Relaxed structures from a DFT study of H at the Σ7 (321)[-111] symmetric tilt grain boundary in fcc Cu

They can include metastable forms and reference structures, such as a clean host or a free molecule. Learned potentials proposed many of the starting structures, and made any amorphous part.

A periodic cell (Cu200H), relaxed in r2SCAN with the first 32 atoms held:
201
Lattice="8.2576 -3.8621 0 8.2576 7.7243 0 0 0 24.3917" pbc="T T T"
Cu 5.228 -0.902 0.662
Cu 3.164 2.96 0.662
Cu 9.357 2.96 0.662
Cu 7.293 6.822 0.662
Cu 3.298 0.558 1.048
Cu 9.491 0.558 1.048
Cu 7.427 4.42 1.048
Cu 13.62 4.42 1.048
Cu 9.492 -2.159 1.667
Cu 7.427 1.703 1.667
Cu 13.621 1.704 1.667
Cu 11.556 5.566 1.667
Cu 7.43 -0.774 1.836
Cu 5.365 3.088 1.836
Cu 11.559 3.088 1.836
Cu 9.494 6.95 1.836
Cu 4.968 -0.919 22.712
Cu 11.162 -0.919 22.712
Cu 9.097 2.943 22.712
Cu 15.29 2.943 22.712
Cu 6.919 -2.384 23.582
Cu 4.854 1.478 23.582
Cu 11.048 1.478 23.582
Cu 8.983 5.34 23.582
Cu 0.879 0.191 23.867
Cu 7.073 0.191 23.867
Cu 5.008 4.053 23.867
Cu 11.202 4.053 23.867
Cu 2.865 -1.233 23.986
Cu 9.059 -1.233 23.986
Cu 6.994 2.629 23.986
Cu 13.188 2.629 23.986
Cu 7.431 -3.179 2.498
Cu 5.366 0.683 2.497
Cu 11.559 0.683 2.497
Cu 9.495 4.545 2.498
Cu 5.385 -1.78 3.005
Cu 3.321 2.082 3.007
Cu 9.514 2.082 3.006
Cu 7.449 5.945 3.006
Cu 3.286 -0.412 3.415
Cu 9.48 -0.413 3.414
Cu 7.414 3.449 3.413
Cu 13.608 3.45 3.414
Cu 1.236 0.92 3.948
Cu 7.429 0.919 3.946
Cu 5.364 4.78 3.947
Cu 11.557 4.781 3.947
Cu 7.438 -1.53 4.376
Cu 5.373 2.33 4.379
Cu 11.566 2.331 4.377
Cu 9.502 6.194 4.377
Cu 5.356 -0.142 4.887
Cu 11.55 -0.142 4.887
Cu 9.484 3.721 4.887
Cu 15.679 3.721 4.887
Cu 3.299 1.231 5.371
Cu 9.492 1.231 5.368
Cu 7.428 5.093 5.365
Cu 13.621 5.094 5.365
Cu 3.295 -1.254 5.812
Cu 9.488 -1.253 5.812
Cu 7.423 2.608 5.81
Cu 13.617 2.607 5.809
Cu 1.235 0.112 6.315
Cu 7.426 0.113 6.312
Cu 5.361 3.973 6.313
Cu 11.555 3.975 6.311
Cu 7.421 -2.354 6.796
Cu 5.354 1.506 6.803
Cu 11.548 1.506 6.798
Cu 9.487 5.371 6.798
Cu 5.359 -0.961 7.262
Cu 3.295 2.902 7.263
Cu 9.488 2.902 7.258
Cu 7.424 6.762 7.26
Cu 7.425 4.26 7.745
Cu 13.617 4.258 7.743
Cu 3.298 0.393 7.757
Cu 9.49 0.394 7.753
Cu 9.482 -2.094 8.184
Cu 7.418 1.773 8.181
Cu 13.609 1.77 8.181
Cu 11.548 5.634 8.187
Cu 7.424 -0.716 8.706
Cu 5.365 3.143 8.713
Cu 11.554 3.142 8.706
Cu 9.49 7.004 8.715
Cu 7.395 -3.164 9.233
Cu 11.529 0.706 9.247
Cu 9.46 4.566 9.236
Cu 5.337 0.704 9.252
Cu 5.369 -1.763 9.599
Cu 3.314 2.098 9.598
Cu 9.501 2.1 9.595
Cu 7.436 5.964 9.599
Cu 3.281 -0.496 10.141
Cu 9.483 -0.48 10.122
Cu 7.421 3.378 10.117
Cu 13.603 3.376 10.114
Cu 1.223 0.912 10.517
Cu 7.416 0.948 10.516
Cu 5.353 4.8 10.514
Cu 11.519 4.784 10.511
Cu 7.449 -1.48 11.328
Cu 5.484 2.403 11.39
Cu 11.671 2.403 11.399
Cu 9.577 6.25 11.397
H 9.082 -1.635 11.707
Cu 5.321 -0.191 11.676
Cu 11.539 -0.169 11.661
Cu 15.583 3.65 11.687
Cu 9.436 3.683 11.667
Cu 3.371 1.24 11.796
Cu 9.537 1.255 11.792
Cu 7.447 5.086 11.79
Cu 13.6 5.092 11.788
Cu 0.958 0.874 12.874
Cu 7.156 0.915 12.863
Cu 5.109 4.768 12.865
Cu 11.284 4.751 12.862
Cu 2.904 -0.566 13.232
Cu 9.092 -0.548 13.252
Cu 7.039 3.309 13.26
Cu 13.229 3.303 13.258
Cu 4.967 -1.707 13.87
Cu 9.096 2.15 13.871
Cu 2.907 2.153 13.874
Cu 7.04 6.017 13.869
Cu 4.961 0.767 14.041
Cu 11.159 0.768 14.028
Cu 9.095 4.625 14.044
Cu 7.017 -3.101 14.065
Cu 7.025 -0.684 14.702
Cu 4.965 3.177 14.699
Cu 11.157 3.174 14.704
Cu 9.096 7.035 14.702
Cu 9.07 -2.086 15.213
Cu 7.006 1.779 15.212
Cu 13.201 1.777 15.21
Cu 11.137 5.639 15.205
Cu 2.911 0.408 15.613
Cu 9.106 0.407 15.612
Cu 7.042 4.275 15.621
Cu 13.231 4.273 15.624
Cu 4.962 -0.92 16.15
Cu 11.156 -0.919 16.151
Cu 9.091 2.942 16.15
Cu 15.284 2.941 16.153
Cu 7.016 -2.331 16.585
Cu 4.951 1.53 16.578
Cu 11.146 1.53 16.58
Cu 9.083 5.393 16.581
Cu 0.838 0.141 17.093
Cu 7.033 0.142 17.091
Cu 4.968 4.003 17.09
Cu 11.16 4.004 17.091
Cu 2.896 -1.23 17.568
Cu 9.09 -1.23 17.572
Cu 7.025 2.632 17.571
Cu 13.218 2.631 17.572
Cu 2.899 1.254 18.011
Cu 9.094 1.254 18.011
Cu 7.029 5.117 18.015
Cu 13.221 5.118 18.016
Cu 4.96 -0.11 18.516
Cu 11.154 -0.11 18.516
Cu 9.088 3.752 18.515
Cu 15.281 3.752 18.517
Cu 7.032 -1.504 19.003
Cu 4.967 2.357 19
Cu 11.16 2.358 19.001
Cu 9.096 6.22 19.003
Cu 9.092 -2.899 19.465
Cu 7.027 0.963 19.464
Cu 13.22 0.963 19.464
Cu 11.155 4.825 19.464
Cu 2.896 -0.391 19.953
Cu 9.089 -0.39 19.955
Cu 7.024 3.471 19.954
Cu 13.217 3.471 19.955
Cu 4.968 -1.766 20.386
Cu 2.903 2.096 20.383
Cu 9.096 2.096 20.383
Cu 7.032 5.958 20.385
Cu 7.022 -3.136 20.913
Cu 4.957 0.726 20.912
Cu 11.15 0.726 20.913
Cu 9.086 4.588 20.913
Cu 7.048 -0.701 21.448
Cu 4.983 3.161 21.447
Cu 11.177 3.161 21.448
Cu 9.112 7.023 21.448
Cu 9.078 -2.094 21.796
Cu 7.013 1.768 21.796
Cu 13.206 1.768 21.796
Cu 11.142 5.63 21.795
Cu 2.901 0.5 22.329
Cu 9.094 0.5 22.33
Cu 7.029 4.362 22.33
Cu 13.222 4.362 22.331

A periodic cell (Cu200H), relaxed in r2SCAN with the first 32 atoms held:
201
Lattice="8.2576 -3.8621 0 8.2576 7.7243 0 0 0 24.3917" pbc="T T T"
Cu 5.228 -0.902 0.662
Cu 3.164 2.96 0.662
Cu 9.357 2.96 0.662
Cu 7.293 6.822 0.662
Cu 3.298 0.558 1.048
Cu 9.491 0.558 1.048
Cu 7.427 4.42 1.048
Cu 13.62 4.42 1.048
Cu 9.492 -2.159 1.667
Cu 7.427 1.703 1.667
Cu 13.621 1.704 1.667
Cu 11.556 5.566 1.667
Cu 7.43 -0.774 1.836
Cu 5.365 3.088 1.836
Cu 11.559 3.088 1.836
Cu 9.494 6.95 1.836
Cu 4.968 -0.919 22.712
Cu 11.162 -0.919 22.712
Cu 9.097 2.943 22.712
Cu 15.29 2.943 22.712
Cu 6.919 -2.384 23.582
Cu 4.854 1.478 23.582
Cu 11.048 1.478 23.582
Cu 8.983 5.34 23.582
Cu 0.879 0.191 23.867
Cu 7.073 0.191 23.867
Cu 5.008 4.053 23.867
Cu 11.202 4.053 23.867
Cu 2.865 -1.233 23.986
Cu 9.059 -1.233 23.986
Cu 6.994 2.629 23.986
Cu 13.188 2.629 23.986
Cu 7.431 -3.18 2.498
Cu 5.367 0.683 2.497
Cu 11.56 0.683 2.497
Cu 9.496 4.545 2.496
Cu 5.386 -1.781 3.006
Cu 3.322 2.081 3.006
Cu 9.515 2.081 3.005
Cu 7.451 5.944 3.006
Cu 3.288 -0.414 3.412
Cu 9.481 -0.414 3.413
Cu 7.417 3.448 3.413
Cu 13.61 3.448 3.414
Cu 1.237 0.916 3.945
Cu 7.431 0.917 3.946
Cu 5.366 4.78 3.946
Cu 11.56 4.779 3.946
Cu 7.44 -1.534 4.377
Cu 5.376 2.33 4.375
Cu 11.57 2.329 4.377
Cu 9.505 6.191 4.376
Cu 5.359 -0.143 4.884
Cu 11.553 -0.143 4.886
Cu 9.488 3.719 4.884
Cu 15.682 3.718 4.888
Cu 3.302 1.229 5.364
Cu 9.496 1.229 5.363
Cu 7.431 5.091 5.365
Cu 13.624 5.09 5.367
Cu 3.299 -1.256 5.807
Cu 9.492 -1.258 5.809
Cu 7.427 2.605 5.809
Cu 13.621 2.605 5.812
Cu 1.237 0.109 6.31
Cu 7.431 0.109 6.31
Cu 5.366 3.972 6.312
Cu 11.559 3.972 6.311
Cu 7.423 -2.359 6.799
Cu 5.36 1.504 6.794
Cu 11.553 1.504 6.797
Cu 9.488 5.366 6.797
Cu 5.365 -0.963 7.257
Cu 3.3 2.897 7.259
Cu 9.492 2.899 7.255
Cu 7.428 6.76 7.263
Cu 3.301 0.393 7.746
Cu 9.494 0.391 7.744
Cu 7.429 4.254 7.748
Cu 13.623 4.254 7.752
Cu 9.486 -2.096 8.179
Cu 7.422 1.766 8.179
Cu 13.617 1.766 8.185
Cu 11.552 5.633 8.175
Cu 7.433 -0.723 8.708
Cu 5.369 3.136 8.708
Cu 11.562 3.138 8.707
Cu 9.496 7.003 8.709
Cu 7.405 -3.159 9.245
Cu 5.34 0.702 9.238
Cu 11.534 0.695 9.236
Cu 9.473 4.567 9.234
Cu 5.378 -1.762 9.591
Cu 3.31 2.094 9.594
Cu 9.503 2.091 9.586
Cu 7.443 5.957 9.599
Cu 3.293 -0.491 10.122
Cu 9.483 -0.499 10.118
Cu 7.421 3.366 10.127
Cu 13.623 3.368 10.129
Cu 1.22 0.928 10.513
Cu 7.411 0.925 10.511
Cu 5.355 4.777 10.514
Cu 11.556 4.794 10.502
Cu 11.666 2.359 11.304
Cu 7.53 -1.47 11.389
Cu 5.454 2.382 11.37
Cu 9.589 6.262 11.369
Cu 9.447 3.686 11.606
Cu 5.307 -0.183 11.666
Cu 11.494 -0.19 11.674
Cu 15.633 3.677 11.672
Cu 3.316 1.236 11.787
Cu 9.504 1.225 11.78
Cu 7.444 5.097 11.794
Cu 13.646 5.106 11.786
Cu 9.219 -2.954 12.856
Cu 7.154 0.892 12.856
Cu 13.332 0.905 12.858
Cu 11.31 4.787 12.855
Cu 2.895 -0.548 13.25
Cu 6.987 3.293 13.24
Cu 13.239 3.301 13.224
Cu 9.096 -0.554 13.253
H 10.112 3.479 13.252
Cu 4.964 -1.696 13.864
Cu 2.896 2.148 13.868
Cu 9.067 2.13 13.883
Cu 7.025 6.02 13.869
Cu 7.026 -3.085 14.035
Cu 4.959 0.776 14.036
Cu 9.065 4.649 14.046
Cu 11.151 0.747 14.062
Cu 7.023 -0.682 14.702
Cu 4.95 3.18 14.706
Cu 11.165 3.175 14.724
Cu 9.089 7.043 14.697
Cu 9.067 -2.085 15.209
Cu 6.996 1.78 15.211
Cu 13.195 1.783 15.204
Cu 11.142 5.659 15.22
Cu 2.91 0.417 15.623
Cu 9.1 0.408 15.628
Cu 7.037 4.272 15.613
Cu 13.234 4.277 15.606
Cu 15.282 2.945 16.149
Cu 4.963 -0.913 16.15
Cu 11.151 -0.924 16.155
Cu 9.08 2.935 16.171
Cu 7.014 -2.331 16.578
Cu 4.949 1.533 16.585
Cu 11.141 1.53 16.585
Cu 9.081 5.391 16.577
Cu 0.838 0.142 17.091
Cu 7.03 0.144 17.095
Cu 4.967 4.007 17.09
Cu 11.159 4.009 17.093
Cu 2.896 -1.225 17.576
Cu 9.086 -1.23 17.572
Cu 7.019 2.633 17.576
Cu 13.217 2.635 17.567
Cu 2.898 1.256 18.02
Cu 9.09 1.253 18.025
Cu 7.027 5.119 18.012
Cu 13.221 5.12 18.011
Cu 4.959 -0.108 18.518
Cu 11.152 -0.109 18.516
Cu 9.087 3.754 18.523
Cu 15.281 3.753 18.514
Cu 7.03 -1.504 19.002
Cu 4.964 2.36 19.005
Cu 11.159 2.36 19.003
Cu 9.094 6.221 19
Cu 9.09 -2.898 19.465
Cu 7.024 0.963 19.468
Cu 13.218 0.965 19.463
Cu 11.155 4.827 19.465
Cu 2.894 -0.391 19.957
Cu 9.087 -0.392 19.957
Cu 7.022 3.473 19.956
Cu 13.217 3.473 19.951
Cu 4.967 -1.765 20.384
Cu 2.901 2.097 20.386
Cu 9.095 2.097 20.388
Cu 7.031 5.959 20.384
Cu 7.02 -3.136 20.912
Cu 4.955 0.727 20.915
Cu 11.149 0.727 20.913
Cu 9.085 4.59 20.915
Cu 7.047 -0.701 21.448
Cu 4.983 3.162 21.449
Cu 11.177 3.162 21.448
Cu 9.111 7.023 21.447
Cu 9.076 -2.096 21.797
Cu 7.011 1.768 21.797
Cu 13.206 1.769 21.795
Cu 11.142 5.63 21.797
Cu 2.899 0.501 22.331
Cu 9.093 0.501 22.332
Cu 7.028 4.363 22.331
Cu 13.222 4.362 22.329

A periodic cell (Cu200H), relaxed in r2SCAN with the first 32 atoms held:
201
Lattice="8.2576 -3.8621 0 8.2576 7.7243 0 0 0 24.3917" pbc="T T T"
Cu 5.228 -0.902 0.662
Cu 3.164 2.96 0.662
Cu 9.357 2.96 0.662
Cu 7.293 6.822 0.662
Cu 3.298 0.558 1.048
Cu 9.491 0.558 1.048
Cu 7.427 4.42 1.048
Cu 13.62 4.42 1.048
Cu 9.492 -2.159 1.667
Cu 7.427 1.703 1.667
Cu 13.621 1.704 1.667
Cu 11.556 5.566 1.667
Cu 7.43 -0.774 1.836
Cu 5.365 3.088 1.836
Cu 11.559 3.088 1.836
Cu 9.494 6.95 1.836
Cu 4.968 -0.919 22.712
Cu 11.162 -0.919 22.712
Cu 9.097 2.943 22.712
Cu 15.29 2.943 22.712
Cu 6.919 -2.384 23.582
Cu 4.854 1.478 23.582
Cu 11.048 1.478 23.582
Cu 8.983 5.34 23.582
Cu 0.879 0.191 23.867
Cu 7.073 0.191 23.867
Cu 5.008 4.053 23.867
Cu 11.202 4.053 23.867
Cu 2.865 -1.233 23.986
Cu 9.059 -1.233 23.986
Cu 6.994 2.629 23.986
Cu 13.188 2.629 23.986
Cu 7.429 -3.179 2.496
Cu 5.364 0.684 2.497
Cu 11.558 0.684 2.497
Cu 9.494 4.546 2.497
Cu 5.383 -1.779 3.005
Cu 3.319 2.083 3.006
Cu 9.512 2.082 3.005
Cu 7.447 5.945 3.006
Cu 3.283 -0.412 3.414
Cu 9.477 -0.412 3.413
Cu 7.412 3.45 3.413
Cu 13.605 3.45 3.414
Cu 1.232 0.921 3.947
Cu 7.425 0.919 3.946
Cu 5.361 4.781 3.947
Cu 11.554 4.784 3.947
Cu 7.434 -1.53 4.376
Cu 5.369 2.332 4.377
Cu 11.562 2.333 4.377
Cu 9.498 6.196 4.377
Cu 5.352 -0.14 4.886
Cu 11.545 -0.14 4.886
Cu 9.48 3.723 4.883
Cu 15.674 3.722 4.885
Cu 3.293 1.234 5.368
Cu 9.487 1.233 5.365
Cu 7.423 5.095 5.365
Cu 13.616 5.096 5.365
Cu 3.289 -1.251 5.812
Cu 9.482 -1.251 5.811
Cu 7.417 2.609 5.808
Cu 13.61 2.609 5.81
Cu 1.227 0.115 6.313
Cu 7.419 0.114 6.31
Cu 5.355 3.976 6.313
Cu 11.549 3.977 6.311
Cu 7.412 -2.353 6.795
Cu 5.347 1.509 6.799
Cu 11.54 1.51 6.799
Cu 9.477 5.372 6.796
Cu 5.35 -0.957 7.261
Cu 3.287 2.907 7.262
Cu 9.48 2.908 7.253
Cu 7.415 6.766 7.258
Cu 7.417 4.258 7.748
Cu 13.609 4.26 7.747
Cu 3.287 0.4 7.753
Cu 9.481 0.399 7.75
Cu 9.474 -2.086 8.182
Cu 7.405 1.773 8.179
Cu 13.599 1.772 8.182
Cu 11.538 5.636 8.183
Cu 7.416 -0.715 8.704
Cu 5.352 3.146 8.713
Cu 11.546 3.149 8.709
Cu 9.481 7.006 8.708
Cu 7.389 -3.159 9.234
Cu 5.322 0.711 9.248
Cu 11.515 0.715 9.25
Cu 9.452 4.579 9.242
Cu 5.359 -1.761 9.597
Cu 3.296 2.108 9.595
Cu 9.485 2.115 9.577
Cu 7.42 5.962 9.588
Cu 3.276 -0.491 10.126
Cu 9.473 -0.485 10.131
Cu 7.403 3.37 10.127
Cu 13.596 3.374 10.123
Cu 1.205 0.93 10.507
Cu 7.399 0.935 10.509
Cu 5.331 4.793 10.516
Cu 11.521 4.796 10.516
Cu 7.487 -1.474 11.279
Cu 5.448 2.396 11.401
Cu 11.655 2.401 11.393
Cu 9.579 6.269 11.406
Cu 5.298 -0.182 11.678
Cu 11.478 -0.18 11.682
Cu 9.43 3.7 11.664
Cu 15.607 3.672 11.659
Cu 3.301 1.238 11.781
Cu 9.503 1.278 11.761
Cu 7.435 5.102 11.777
Cu 13.619 5.099 11.79
Cu 7.164 0.915 12.85
Cu 0.971 0.872 12.854
Cu 5.098 4.743 12.859
Cu 11.288 4.751 12.864
Cu 2.912 -0.561 13.244
Cu 9.162 -0.523 13.198
Cu 7.052 3.31 13.246
Cu 13.231 3.286 13.237
H 8.114 -1.817 13.685
Cu 4.956 -1.715 13.875
Cu 9.11 2.142 13.866
Cu 2.943 2.153 13.867
Cu 7.041 5.994 13.868
Cu 4.981 0.759 14.044
Cu 9.103 4.612 14.049
Cu 6.992 -3.15 14.077
Cu 11.177 0.767 14.055
Cu 7.03 -0.681 14.701
Cu 4.99 3.174 14.707
Cu 11.168 3.17 14.705
Cu 9.107 7.009 14.707
Cu 9.093 -2.087 15.214
Cu 7.025 1.772 15.206
Cu 13.214 1.773 15.21
Cu 11.141 5.631 15.213
Cu 2.921 0.405 15.613
Cu 9.125 0.419 15.626
Cu 7.056 4.265 15.625
Cu 13.238 4.267 15.626
Cu 11.169 -0.923 16.147
Cu 4.973 -0.925 16.151
Cu 9.105 2.938 16.151
Cu 15.296 2.933 16.153
Cu 7.019 -2.338 16.601
Cu 4.965 1.526 16.581
Cu 11.162 1.529 16.588
Cu 9.092 5.384 16.593
Cu 0.847 0.14 17.086
Cu 7.047 0.136 17.089
Cu 4.979 3.999 17.093
Cu 11.172 4 17.096
Cu 2.907 -1.232 17.57
Cu 9.1 -1.233 17.567
Cu 7.036 2.627 17.571
Cu 13.229 2.629 17.575
Cu 2.91 1.251 18.013
Cu 9.104 1.254 18.019
Cu 7.036 5.113 18.018
Cu 13.227 5.113 18.023
Cu 4.969 -0.113 18.516
Cu 11.162 -0.113 18.517
Cu 9.097 3.748 18.52
Cu 15.29 3.747 18.522
Cu 7.039 -1.506 19.007
Cu 4.974 2.355 19.002
Cu 11.169 2.356 19.006
Cu 9.104 6.22 19.001
Cu 9.098 -2.901 19.464
Cu 7.033 0.96 19.464
Cu 13.226 0.96 19.467
Cu 11.16 4.823 19.468
Cu 2.901 -0.393 19.953
Cu 9.095 -0.394 19.953
Cu 7.03 3.469 19.954
Cu 13.223 3.469 19.959
Cu 4.972 -1.767 20.387
Cu 2.909 2.094 20.384
Cu 9.101 2.094 20.387
Cu 7.037 5.956 20.387
Cu 7.026 -3.137 20.915
Cu 4.961 0.724 20.912
Cu 11.154 0.724 20.914
Cu 9.089 4.587 20.913
Cu 4.986 3.159 21.448
Cu 9.116 7.022 21.45
Cu 7.051 -0.702 21.451
Cu 11.179 3.159 21.451
Cu 9.081 -2.095 21.796
Cu 7.015 1.767 21.795
Cu 13.208 1.766 21.797
Cu 11.143 5.629 21.797
Cu 2.902 0.5 22.33
Cu 9.095 0.499 22.329
Cu 7.03 4.361 22.331
Cu 13.223 4.363 22.332

A periodic cell (Cu200H), relaxed in r2SCAN with the first 32 atoms held:
201
Lattice="8.2576 -3.8621 0 8.2576 7.7243 0 0 0 24.3917" pbc="T T T"
Cu 5.228 -0.902 0.662
Cu 3.164 2.96 0.662
Cu 9.357 2.96 0.662
Cu 7.293 6.822 0.662
Cu 3.298 0.558 1.048
Cu 9.491 0.558 1.048
Cu 7.427 4.42 1.048
Cu 13.62 4.42 1.048
Cu 9.492 -2.159 1.667
Cu 7.427 1.703 1.667
Cu 13.621 1.704 1.667
Cu 11.556 5.566 1.667
Cu 7.43 -0.774 1.836
Cu 5.365 3.088 1.836
Cu 11.559 3.088 1.836
Cu 9.494 6.95 1.836
Cu 4.968 -0.919 22.712
Cu 11.162 -0.919 22.712
Cu 9.097 2.943 22.712
Cu 15.29 2.943 22.712
Cu 6.919 -2.384 23.582
Cu 4.854 1.478 23.582
Cu 11.048 1.478 23.582
Cu 8.983 5.34 23.582
Cu 0.879 0.191 23.867
Cu 7.073 0.191 23.867
Cu 5.008 4.053 23.867
Cu 11.202 4.053 23.867
Cu 2.865 -1.233 23.986
Cu 9.059 -1.233 23.986
Cu 6.994 2.629 23.986
Cu 13.188 2.629 23.986
Cu 7.429 -3.178 2.497
Cu 5.364 0.685 2.497
Cu 11.558 0.684 2.497
Cu 9.493 4.547 2.497
Cu 5.383 -1.778 3.006
Cu 3.318 2.084 3.006
Cu 9.511 2.084 3.005
Cu 7.447 5.947 3.006
Cu 3.283 -0.41 3.414
Cu 9.476 -0.411 3.414
Cu 7.411 3.453 3.412
Cu 13.605 3.452 3.414
Cu 1.232 0.923 3.949
Cu 7.425 0.921 3.947
Cu 5.36 4.783 3.947
Cu 11.553 4.785 3.947
Cu 7.433 -1.528 4.377
Cu 5.368 2.334 4.377
Cu 11.561 2.335 4.377
Cu 9.497 6.199 4.377
Cu 5.35 -0.137 4.886
Cu 11.544 -0.138 4.887
Cu 9.479 3.725 4.884
Cu 15.673 3.725 4.887
Cu 3.293 1.236 5.368
Cu 9.486 1.236 5.365
Cu 7.421 5.099 5.367
Cu 13.614 5.099 5.366
Cu 3.287 -1.248 5.811
Cu 9.48 -1.249 5.812
Cu 7.416 2.614 5.806
Cu 13.609 2.612 5.81
Cu 1.225 0.119 6.315
Cu 7.418 0.117 6.313
Cu 5.353 3.979 6.313
Cu 11.547 3.981 6.312
Cu 7.41 -2.349 6.799
Cu 5.345 1.513 6.8
Cu 11.539 1.513 6.799
Cu 9.475 5.377 6.797
Cu 5.349 -0.954 7.26
Cu 3.284 2.91 7.263
Cu 9.479 2.911 7.255
Cu 7.413 6.772 7.262
Cu 9.479 0.404 7.749
Cu 7.413 4.265 7.747
Cu 13.607 4.264 7.748
Cu 3.286 0.403 7.754
Cu 9.471 -2.083 8.185
Cu 7.405 1.782 8.172
Cu 13.598 1.776 8.182
Cu 11.534 5.641 8.182
Cu 7.415 -0.711 8.712
Cu 5.35 3.149 8.713
Cu 11.543 3.152 8.709
Cu 9.475 7.013 8.711
Cu 7.384 -3.148 9.245
Cu 5.324 0.713 9.247
Cu 11.516 0.719 9.248
Cu 9.445 4.58 9.239
Cu 5.352 -1.754 9.595
Cu 3.296 2.11 9.598
Cu 9.485 2.117 9.585
Cu 7.417 5.97 9.593
Cu 3.263 -0.483 10.125
Cu 9.476 -0.475 10.124
Cu 7.4 3.385 10.124
Cu 13.594 3.375 10.12
Cu 1.196 0.939 10.517
Cu 7.404 0.96 10.498
Cu 5.328 4.793 10.518
Cu 11.51 4.798 10.511
Cu 7.481 -1.479 11.293
Cu 5.452 2.392 11.409
Cu 11.661 2.412 11.405
Cu 9.572 6.264 11.396
Cu 5.259 -0.173 11.662
Cu 11.489 -0.176 11.678
Cu 9.419 3.695 11.667
Cu 15.6 3.685 11.68
Cu 3.285 1.249 11.788
Cu 9.523 1.27 11.775
Cu 7.429 5.111 11.782
Cu 13.595 5.099 11.783
Cu 0.975 0.844 12.868
Cu 7.153 0.91 12.852
Cu 11.285 4.738 12.862
Cu 5.101 4.758 12.863
H 7.486 -0.788 12.958
Cu 2.93 -0.578 13.235
Cu 9.149 -0.578 13.201
Cu 7.048 3.297 13.231
Cu 13.246 3.3 13.251
Cu 4.963 -1.739 13.886
Cu 2.915 2.146 13.877
Cu 9.11 2.157 13.868
Cu 7.045 5.997 13.875
Cu 11.161 0.759 14.04
Cu 9.102 4.622 14.049
Cu 7.034 -3.142 14.088
Cu 4.96 0.756 14.057
Cu 7.043 -0.703 14.708
Cu 4.982 3.169 14.697
Cu 11.173 3.165 14.705
Cu 9.11 7.021 14.713
Cu 9.096 -2.1 15.214
Cu 7.022 1.776 15.208
Cu 13.211 1.767 15.209
Cu 11.142 5.627 15.213
Cu 2.927 0.397 15.62
Cu 9.125 0.405 15.614
Cu 7.054 4.264 15.62
Cu 13.244 4.259 15.634
Cu 4.98 -0.93 16.153
Cu 11.173 -0.927 16.151
Cu 9.104 2.933 16.153
Cu 15.296 2.927 16.16
Cu 7.032 -2.34 16.587
Cu 4.966 1.523 16.58
Cu 11.159 1.523 16.584
Cu 9.092 5.381 16.59
Cu 0.851 0.131 17.097
Cu 7.047 0.136 17.086
Cu 4.981 3.995 17.09
Cu 11.172 3.996 17.096
Cu 2.91 -1.238 17.572
Cu 9.102 -1.235 17.569
Cu 7.036 2.625 17.572
Cu 13.23 2.623 17.575
Cu 2.91 1.249 18.014
Cu 9.104 1.249 18.016
Cu 7.038 5.108 18.02
Cu 13.232 5.11 18.022
Cu 4.971 -0.115 18.516
Cu 11.163 -0.116 18.517
Cu 9.098 3.745 18.519
Cu 15.29 3.746 18.519
Cu 7.041 -1.508 19.003
Cu 4.976 2.352 19.002
Cu 11.169 2.352 19.004
Cu 9.105 6.214 19.005
Cu 9.099 -2.903 19.465
Cu 7.035 0.957 19.463
Cu 13.227 0.956 19.465
Cu 11.162 4.82 19.467
Cu 2.902 -0.394 19.954
Cu 9.096 -0.395 19.955
Cu 7.031 3.465 19.956
Cu 13.223 3.466 19.958
Cu 4.974 -1.769 20.386
Cu 2.91 2.093 20.384
Cu 9.103 2.092 20.386
Cu 7.038 5.955 20.386
Cu 7.027 -3.139 20.914
Cu 4.962 0.722 20.912
Cu 11.155 0.723 20.913
Cu 9.091 4.585 20.914
Cu 7.052 -0.704 21.449
Cu 4.987 3.158 21.45
Cu 9.116 7.021 21.45
Cu 11.18 3.158 21.451
Cu 9.081 -2.096 21.796
Cu 7.016 1.764 21.796
Cu 13.209 1.765 21.796
Cu 11.145 5.629 21.796
Cu 2.902 0.5 22.33
Cu 9.096 0.499 22.33
Cu 7.031 4.361 22.33
Cu 13.224 4.362 22.331
